Relaxed structures from a DFT study of the bcc Mo(110) / D022 Al3Nb(112) junction

They can include metastable forms and reference structures, such as a clean host or a free molecule. Learned potentials proposed many of the starting structures, and made any amorphous part.

The stack (45 Al, 60 Mo and 15 Nb atoms), relaxed in r2SCAN under constraints:
120
Lattice="5.4401 0 0 0 15.3295 0 0 0 34" pbc="T T F"
Mo 0.907 1.277 6.5
Mo 3.627 1.277 6.5
Mo 0 3.832 6.5
Mo 2.72 3.832 6.5
Mo 1.813 6.387 6.5
Mo 4.533 6.387 6.5
Mo 0.907 8.942 6.5
Mo 3.627 8.942 6.5
Mo 0 11.497 6.5
Mo 2.72 11.497 6.5
Mo 1.813 14.052 6.5
Mo 4.533 14.052 6.5
Mo 0 0 8.738
Mo 2.72 0 8.738
Mo 1.813 2.555 8.738
Mo 4.533 2.555 8.738
Mo 0.907 5.11 8.738
Mo 3.627 5.11 8.738
Mo 0 7.665 8.738
Mo 2.72 7.665 8.738
Mo 1.813 10.22 8.738
Mo 4.533 10.22 8.738
Mo 0.907 12.775 8.738
Mo 3.627 12.775 8.738
Mo 0.906 1.278 10.967
Mo 3.629 1.28 10.98
Mo 2.715 3.833 10.982
Mo 5.439 3.834 10.971
Mo 1.811 6.388 10.976
Mo 4.532 6.389 10.977
Mo 0.899 8.949 10.981
Mo 3.623 8.943 10.985
Mo 0.007 11.492 10.978
Mo 2.725 11.492 10.984
Mo 4.538 14.05 10.973
Mo 1.815 14.051 10.971
Mo 0.004 0.001 13.198
Mo 2.723 0.009 13.194
Mo 4.542 2.55 13.211
Mo 1.806 2.56 13.215
Mo 0.889 5.116 13.208
Mo 3.618 5.105 13.206
Mo 0.001 7.662 13.213
Mo 2.709 7.666 13.201
Mo 1.818 10.222 13.232
Mo 4.533 10.215 13.243
Mo 0.914 12.771 13.211
Mo 3.631 12.77 13.194
Mo 3.64 1.299 15.431
Mo 2.679 3.801 15.384
Mo 4.484 6.376 15.403
Mo 0.896 8.892 15.448
Mo 0.034 11.568 15.427
Mo 1.847 14.065 15.373
Mo 4.541 14.077 15.404
Mo 0.914 1.27 15.457
Mo 5.415 3.832 15.457
Mo 1.798 6.375 15.458
Mo 3.657 8.93 15.459
Mo 2.722 11.525 15.515
Al 3.321 5.191 17.595
Al 2.958 15.232 17.584
Al 1.79 2.563 17.674
Al 4.507 2.569 17.68
Al 4.683 7.714 17.725
Al 1.545 12.74 17.719
Al 4.268 12.746 17.726
Nb 0.601 5.118 17.759
Al 1.937 7.767 17.754
Nb 0.345 10.208 17.833
Al 3.068 10.255 17.817
Nb 0.239 15.265 17.757
Al 1.709 1.092 20.011
Al 4.42 1.113 20.016
Al 0.405 3.638 20.017
Nb 3.123 3.674 19.997
Al 1.807 6.231 20.045
Al 4.521 6.229 20.041
Al 0.336 13.859 20.046
Nb 3.061 13.891 20.043
Al 0.415 8.751 20.07
Nb 3.133 8.771 20.075
Al 1.726 11.341 20.079
Al 4.448 11.329 20.071
Nb 0.379 2.215 22.319
Al 3.1 2.214 22.318
Al 1.752 4.762 22.331
Al 4.477 4.764 22.327
Nb 0.404 7.316 22.339
Al 3.125 7.313 22.349
Nb 0.375 12.434 22.339
Al 3.093 12.444 22.349
Al 1.728 14.996 22.33
Al 4.452 14.996 22.333
Al 1.753 9.88 22.354
Al 4.476 9.879 22.352
Al 0.387 0.77 24.633
Nb 3.107 0.77 24.633
Al 1.746 3.325 24.633
Al 4.468 3.325 24.633
Al 0.387 5.88 24.633
Nb 3.107 5.88 24.633
Al 1.746 8.435 24.633
Al 4.468 8.435 24.633
Al 0.387 10.99 24.633
Nb 3.107 10.99 24.633
Al 1.746 13.545 24.633
Al 4.468 13.545 24.633
Al 1.748 1.866 26.92
Al 4.466 1.866 26.92
Nb 0.387 4.421 26.92
Al 3.107 4.421 26.92
Al 1.748 6.976 26.92
Al 4.466 6.976 26.92
Nb 0.387 9.53 26.92
Al 3.107 9.53 26.92
Al 1.748 12.085 26.92
Al 4.466 12.085 26.92
Nb 0.387 14.64 26.92
Al 3.107 14.64 26.92

The stack (45 Al, 60 Mo and 15 Nb atoms), relaxed in r2SCAN under constraints:
120
Lattice="5.4401 0 0 0 15.3295 0 0 0 34" pbc="T T F"
Mo 0.907 1.277 6.5
Mo 3.627 1.277 6.5
Mo 0 3.832 6.5
Mo 2.72 3.832 6.5
Mo 1.813 6.387 6.5
Mo 4.533 6.387 6.5
Mo 0.907 8.942 6.5
Mo 3.627 8.942 6.5
Mo 0 11.497 6.5
Mo 2.72 11.497 6.5
Mo 1.813 14.052 6.5
Mo 4.533 14.052 6.5
Mo 0 0 8.738
Mo 2.72 0 8.738
Mo 1.813 2.555 8.738
Mo 4.533 2.555 8.738
Mo 0.907 5.11 8.738
Mo 3.627 5.11 8.738
Mo 0 7.665 8.738
Mo 2.72 7.665 8.738
Mo 1.813 10.22 8.738
Mo 4.533 10.22 8.738
Mo 0.907 12.775 8.738
Mo 3.627 12.775 8.738
Mo 0.905 1.278 10.971
Mo 3.622 1.28 10.973
Mo 2.713 3.837 10.978
Mo 5.435 3.838 10.984
Mo 1.821 6.381 10.981
Mo 4.537 6.387 10.985
Mo 0.91 8.942 10.976
Mo 3.628 8.94 10.977
Mo 0.005 11.497 10.982
Mo 2.722 11.495 10.97
Mo 4.531 14.049 10.98
Mo 1.814 14.051 10.967
Mo 2.716 -0.001 13.198
Mo 1.806 2.559 13.211
Mo 4.529 2.56 13.194
Mo 0.902 5.107 13.231
Mo 3.627 5.114 13.243
Mo 0.011 7.664 13.201
Mo 2.719 7.667 13.213
Mo 1.831 10.214 13.207
Mo 4.542 10.225 13.206
Mo 0.914 12.769 13.215
Mo 3.618 12.78 13.211
Mo 5.437 15.321 13.193
Mo 0.873 1.264 15.374
Mo 3.619 1.253 15.403
Mo 2.686 3.762 15.428
Mo 1.825 6.438 15.447
Mo 3.676 8.954 15.403
Mo 0.04 11.529 15.383
Mo 4.52 14.03 15.431
Mo 5.439 3.804 15.515
Mo 4.505 6.4 15.46
Mo 0.922 8.955 15.458
Mo 2.744 11.497 15.457
Mo 1.806 14.059 15.456
Al 5.196 0.099 17.585
Al 4.833 10.14 17.594
Al 1.166 2.589 17.721
Al 3.883 2.583 17.727
Al 3.467 7.616 17.724
Al 0.924 12.768 17.673
Al 3.647 12.762 17.68
Nb 2.475 0.065 17.757
Nb 2.363 5.122 17.833
Al 5.08 5.071 17.818
Al 0.772 7.562 17.752
Nb 2.114 10.213 17.758
Nb 5.091 1.439 20.043
Al 2.375 1.47 20.046
Al 0.905 9.099 20.044
Al 3.631 9.101 20.04
Al 2.307 11.692 20.016
Nb 5.03 11.656 19.996
Al 1.003 14.238 20.011
Al 3.732 14.217 20.016
Al 0.984 3.989 20.079
Al 3.703 4 20.071
Al 2.296 6.579 20.07
Nb 5.018 6.559 20.075
Al 0.983 0.334 22.33
Al 3.699 0.334 22.333
Nb 2.337 2.896 22.339
Al 5.058 2.885 22.349
Nb 2.308 8.013 22.338
Al 5.027 8.017 22.348
Al 0.96 10.568 22.33
Al 3.675 10.566 22.327
Nb 2.333 13.114 22.319
Al 5.052 13.115 22.318
Al 0.958 5.45 22.354
Al 3.675 5.451 22.352
Al 0.966 1.785 24.632
Al 3.683 1.785 24.632
Al 2.325 4.34 24.632
Nb 5.045 4.34 24.632
Al 0.966 6.895 24.632
Al 3.683 6.895 24.632
Al 2.325 9.45 24.632
Nb 5.045 9.45 24.632
Al 0.966 12.005 24.632
Al 3.683 12.005 24.632
Al 2.325 14.56 24.632
Nb 5.045 14.56 24.632
Nb 2.325 0.69 26.92
Al 5.045 0.69 26.92
Al 0.963 3.244 26.92
Al 3.686 3.244 26.92
Nb 2.325 5.799 26.92
Al 5.045 5.799 26.92
Al 0.963 8.354 26.92
Al 3.686 8.354 26.92
Nb 2.325 10.909 26.92
Al 5.045 10.909 26.92
Al 0.963 13.464 26.92
Al 3.686 13.464 26.92

The stack (45 Al, 60 Mo and 15 Nb atoms), relaxed in r2SCAN under constraints:
120
Lattice="5.4401 0 0 0 15.3295 0 0 0 34" pbc="T T F"
Mo 0.907 1.277 6.5
Mo 3.627 1.277 6.5
Mo 0 3.832 6.5
Mo 2.72 3.832 6.5
Mo 1.813 6.387 6.5
Mo 4.533 6.387 6.5
Mo 0.907 8.942 6.5
Mo 3.627 8.942 6.5
Mo 0 11.497 6.5
Mo 2.72 11.497 6.5
Mo 1.813 14.052 6.5
Mo 4.533 14.052 6.5
Mo 0 0 8.738
Mo 2.72 0 8.738
Mo 1.813 2.555 8.738
Mo 4.533 2.555 8.738
Mo 0.907 5.11 8.738
Mo 3.627 5.11 8.738
Mo 0 7.665 8.738
Mo 2.72 7.665 8.738
Mo 1.813 10.22 8.738
Mo 4.533 10.22 8.738
Mo 0.907 12.775 8.738
Mo 3.627 12.775 8.738
Mo 0.906 1.278 10.968
Mo 3.63 1.28 10.98
Mo 2.716 3.832 10.985
Mo 5.439 3.835 10.973
Mo 1.813 6.386 10.977
Mo 4.534 6.388 10.977
Mo 0.901 8.947 10.98
Mo 3.624 8.941 10.985
Mo 0.008 11.492 10.978
Mo 2.726 11.491 10.983
Mo 4.539 14.049 10.972
Mo 1.816 14.052 10.971
Mo 0.004 0 13.198
Mo 2.724 0.007 13.195
Mo 4.543 2.55 13.214
Mo 1.806 2.561 13.218
Mo 0.889 5.116 13.212
Mo 3.618 5.105 13.211
Mo 0.004 7.661 13.208
Mo 2.709 7.662 13.199
Mo 1.823 10.22 13.231
Mo 4.538 10.213 13.239
Mo 0.916 12.77 13.212
Mo 3.632 12.767 13.195
Mo 3.633 1.294 15.425
Mo 2.672 3.797 15.393
Mo 4.486 6.377 15.407
Mo 3.671 8.928 15.443
Mo 0.033 11.572 15.415
Mo 1.846 14.059 15.37
Mo 4.541 14.076 15.412
Mo 0.914 1.261 15.464
Mo 5.412 3.822 15.459
Mo 1.797 6.379 15.461
Mo 0.911 8.904 15.454
Mo 2.739 11.521 15.522
Al 3.256 5.207 17.608
Al 2.892 15.25 17.582
Al 1.728 2.576 17.682
Al 4.447 2.581 17.68
Al 4.554 7.714 17.748
Al 1.448 12.733 17.704
Al 4.165 12.739 17.718
Nb 0.536 5.124 17.766
Al 1.803 7.753 17.782
Nb 0.205 10.208 17.827
Al 2.927 10.207 17.795
Nb 0.173 15.272 17.757
Al 1.622 1.096 20.015
Al 4.335 1.118 20.016
Al 0.323 3.642 20.023
Nb 3.04 3.679 20.003
Al 0.241 13.858 20.043
Nb 2.966 13.894 20.041
Al 1.717 6.233 20.063
Al 4.432 6.231 20.056
Al 0.311 8.758 20.078
Nb 3.03 8.771 20.083
Al 1.62 11.341 20.072
Al 4.337 11.33 20.066
Nb 0.289 2.219 22.324
Al 3.01 2.215 22.323
Al 1.662 4.764 22.342
Al 4.386 4.766 22.335
Nb 0.31 7.32 22.347
Nb 0.278 12.437 22.342
Al 2.997 12.448 22.35
Al 1.635 14.997 22.333
Al 4.359 14.999 22.336
Al 3.031 7.318 22.36
Al 1.656 9.887 22.359
Al 4.38 9.885 22.358
Al 0.294 0.774 24.64
Nb 3.014 0.774 24.64
Al 1.653 3.329 24.64
Al 4.375 3.329 24.64
Al 0.294 5.884 24.64
Nb 3.014 5.884 24.64
Al 1.653 8.439 24.64
Al 4.375 8.439 24.64
Al 0.294 10.994 24.64
Nb 3.014 10.994 24.64
Al 1.653 13.549 24.64
Al 4.375 13.549 24.64
Al 1.655 1.87 26.927
Al 4.373 1.87 26.927
Nb 0.294 4.425 26.927
Al 3.014 4.425 26.927
Al 1.655 6.98 26.927
Al 4.373 6.98 26.927
Nb 0.294 9.534 26.927
Al 3.014 9.534 26.927
Al 1.655 12.089 26.927
Al 4.373 12.089 26.927
Nb 0.294 14.644 26.927
Al 3.014 14.644 26.927

The stack (45 Al, 60 Mo and 15 Nb atoms), relaxed in r2SCAN under constraints:
120
Lattice="5.4401 0 0 0 15.3295 0 0 0 34" pbc="T T F"
Mo 0.907 1.277 6.5
Mo 3.627 1.277 6.5
Mo 0 3.832 6.5
Mo 2.72 3.832 6.5
Mo 1.813 6.387 6.5
Mo 4.533 6.387 6.5
Mo 0.907 8.942 6.5
Mo 3.627 8.942 6.5
Mo 0 11.497 6.5
Mo 2.72 11.497 6.5
Mo 1.813 14.052 6.5
Mo 4.533 14.052 6.5
Mo 0 0 8.738
Mo 2.72 0 8.738
Mo 1.813 2.555 8.738
Mo 4.533 2.555 8.738
Mo 0.907 5.11 8.738
Mo 3.627 5.11 8.738
Mo 0 7.665 8.738
Mo 2.72 7.665 8.738
Mo 1.813 10.22 8.738
Mo 4.533 10.22 8.738
Mo 0.907 12.775 8.738
Mo 3.627 12.775 8.738
Mo 0.912 1.276 10.979
Mo 3.63 1.271 10.968
Mo 2.718 3.835 10.966
Mo 5.434 3.831 10.978
Mo 1.812 6.389 10.971
Mo 4.527 6.393 10.979
Mo 0.903 8.945 10.987
Mo 3.617 8.952 10.98
Mo 0.01 11.496 10.988
Mo 2.725 11.493 10.98
Mo 1.818 14.05 10.974
Mo 4.539 14.044 10.985
Mo 1.826 2.545 13.202
Mo 4.522 2.554 13.203
Mo 0.891 5.11 13.199
Mo 3.606 5.117 13.202
Mo 2.71 7.667 13.214
Mo 5.427 7.671 13.19
Mo 1.814 10.227 13.239
Mo 4.535 10.223 13.231
Mo 0.932 12.76 13.222
Mo 3.638 12.768 13.22
Mo 0.014 15.327 13.205
Mo 2.735 15.324 13.205
Mo 0.929 1.299 15.417
Mo 2.69 3.832 15.448
Mo 5.402 3.799 15.354
Mo 1.729 6.378 15.379
Mo 3.637 8.909 15.42
Mo 1.862 14.078 15.424
Mo 4.593 14.053 15.389
Mo 3.651 1.277 15.459
Mo 4.487 6.372 15.469
Mo 0.891 8.939 15.466
Mo 0.027 11.525 15.494
Mo 2.755 11.503 15.502
Al 0.737 5.076 17.536
Al 2.572 7.608 17.549
Al 5.314 7.645 17.645
Al 4.563 10.134 17.63
Al 0.162 15.31 17.575
Al 1.829 2.566 17.67
Al 4.55 2.586 17.658
Nb 3.451 5.087 17.744
Al 1.21 12.816 17.682
Al 3.925 12.78 17.67
Nb 1.831 10.168 17.751
Nb 2.884 15.309 17.761
Al 3.248 8.969 19.914
Al 1.676 1.197 20.014
Al 4.404 1.173 20.005
Nb 0.425 3.733 19.987
Al 3.147 3.71 20.014
Al 1.856 6.321 19.96
Al 4.577 6.349 19.98
Nb 0.539 8.883 20.037
Nb 0.268 13.979 20.037
Al 1.723 11.503 20.118
Al 4.49 11.472 20.059
Al 2.995 13.984 20.063
Al 0.382 2.323 22.31
Nb 3.1 2.314 22.304
Al 1.775 4.876 22.288
Al 4.491 4.876 22.296
Al 0.438 7.417 22.311
Nb 3.158 7.442 22.258
Al 1.788 9.977 22.33
Al 4.507 9.985 22.314
Nb 3.098 12.535 22.318
Al 0.374 12.558 22.349
Al 1.722 15.104 22.334
Al 4.437 15.101 22.318
Nb 0.397 0.878 24.609
Al 3.117 0.878 24.609
Al 1.758 3.433 24.609
Al 4.476 3.433 24.609
Nb 0.397 5.988 24.609
Al 3.117 5.988 24.609
Al 1.758 8.542 24.609
Al 4.476 8.542 24.609
Nb 0.397 11.097 24.609
Al 3.117 11.097 24.609
Al 1.758 13.652 24.609
Al 4.476 13.652 24.609
Al 1.755 1.973 26.897
Al 4.478 1.973 26.897
Al 0.397 4.528 26.897
Nb 3.117 4.528 26.897
Al 1.755 7.083 26.897
Al 4.478 7.083 26.897
Al 0.397 9.638 26.897
Nb 3.117 9.638 26.897
Al 1.755 12.193 26.897
Al 4.478 12.193 26.897
Al 0.397 14.748 26.897
Nb 3.117 14.748 26.897

One of the parted halves (60 Mo atoms), relaxed in r2SCAN with the first 24 atoms held:
60
Lattice="5.4401 0 0 0 15.3295 0 0 0 34" pbc="T T F"
Mo 0.907 1.277 6.5
Mo 3.627 1.277 6.5
Mo 0 3.832 6.5
Mo 2.72 3.832 6.5
Mo 1.813 6.387 6.5
Mo 4.533 6.387 6.5
Mo 0.907 8.942 6.5
Mo 3.627 8.942 6.5
Mo 0 11.497 6.5
Mo 2.72 11.497 6.5
Mo 1.813 14.052 6.5
Mo 4.533 14.052 6.5
Mo 0 0 8.738
Mo 2.72 0 8.738
Mo 1.813 2.555 8.738
Mo 4.533 2.555 8.738
Mo 0.907 5.11 8.738
Mo 3.627 5.11 8.738
Mo 0 7.665 8.738
Mo 2.72 7.665 8.738
Mo 1.813 10.22 8.738
Mo 4.533 10.22 8.738
Mo 0.907 12.775 8.738
Mo 3.627 12.775 8.738
Mo 0.907 1.277 10.975
Mo 3.626 1.277 10.976
Mo 0 3.832 10.975
Mo 2.72 3.832 10.975
Mo 1.813 6.387 10.975
Mo 4.533 6.387 10.975
Mo 0.907 8.942 10.975
Mo 3.626 8.942 10.975
Mo 0 11.497 10.975
Mo 2.72 11.497 10.975
Mo 1.813 14.052 10.975
Mo 4.533 14.052 10.975
Mo 0 0 13.223
Mo 2.72 0 13.223
Mo 1.813 2.555 13.223
Mo 4.533 2.555 13.223
Mo 0.907 5.11 13.222
Mo 3.627 5.11 13.223
Mo 0 7.665 13.223
Mo 2.72 7.665 13.222
Mo 1.813 10.22 13.222
Mo 4.533 10.22 13.222
Mo 0.906 12.775 13.223
Mo 3.626 12.774 13.223
Mo 0.907 1.277 15.356
Mo 3.627 1.277 15.355
Mo 0 3.832 15.355
Mo 2.72 3.832 15.356
Mo 1.814 6.387 15.355
Mo 4.534 6.387 15.356
Mo 0.906 8.942 15.355
Mo 3.626 8.942 15.355
Mo 2.72 11.497 15.356
Mo 5.439 11.497 15.355
Mo 1.813 14.052 15.356
Mo 4.533 14.052 15.356

One of the parted halves (45 Al and 15 Nb atoms), relaxed in r2SCAN with the first 24 atoms held:
60
Lattice="5.4401 0 0 0 15.3295 0 0 0 34" pbc="T T F"
Al 0.294 0.774 24.64
Nb 3.014 0.774 24.64
Al 1.653 3.329 24.64
Al 4.375 3.329 24.64
Al 0.294 5.884 24.64
Nb 3.014 5.884 24.64
Al 1.653 8.439 24.64
Al 4.375 8.439 24.64
Al 0.294 10.994 24.64
Nb 3.014 10.994 24.64
Al 1.653 13.549 24.64
Al 4.375 13.549 24.64
Al 1.655 1.87 26.927
Al 4.373 1.87 26.927
Nb 0.294 4.425 26.927
Al 3.014 4.425 26.927
Al 1.655 6.98 26.927
Al 4.373 6.98 26.927
Nb 0.294 9.534 26.927
Al 3.014 9.534 26.927
Al 1.655 12.089 26.927
Al 4.373 12.089 26.927
Nb 0.294 14.644 26.927
Al 3.014 14.644 26.927
Al 3.017 0.064 17.588
Al 3.014 5.172 17.588
Al 3.015 10.283 17.588
Al 1.607 2.601 17.765
Al 4.423 2.601 17.766
Nb 0.295 5.094 17.844
Al 1.607 7.712 17.766
Al 4.423 7.71 17.767
Nb 0.295 10.204 17.844
Al 1.609 12.822 17.766
Al 4.424 12.82 17.766
Nb 0.297 15.314 17.844
Al 1.654 1.097 20.031
Al 4.376 1.096 20.031
Nb 3.015 3.663 20.04
Al 1.654 6.206 20.031
Al 4.375 6.206 20.031
Nb 3.015 8.773 20.04
Al 1.655 11.316 20.031
Al 4.376 11.316 20.031
Nb 3.016 13.883 20.04
Al 0.295 3.642 20.069
Al 0.295 8.754 20.07
Al 0.296 13.862 20.069
Al 3.014 2.208 22.332
Al 1.653 4.771 22.341
Al 4.375 4.771 22.341
Al 3.014 7.318 22.332
Al 1.653 9.882 22.341
Al 4.375 9.881 22.341
Al 3.015 12.43 22.334
Al 1.654 14.991 22.34
Al 4.376 14.991 22.34
Nb 0.294 2.215 22.355
Nb 0.294 7.324 22.355
Nb 0.295 12.434 22.354
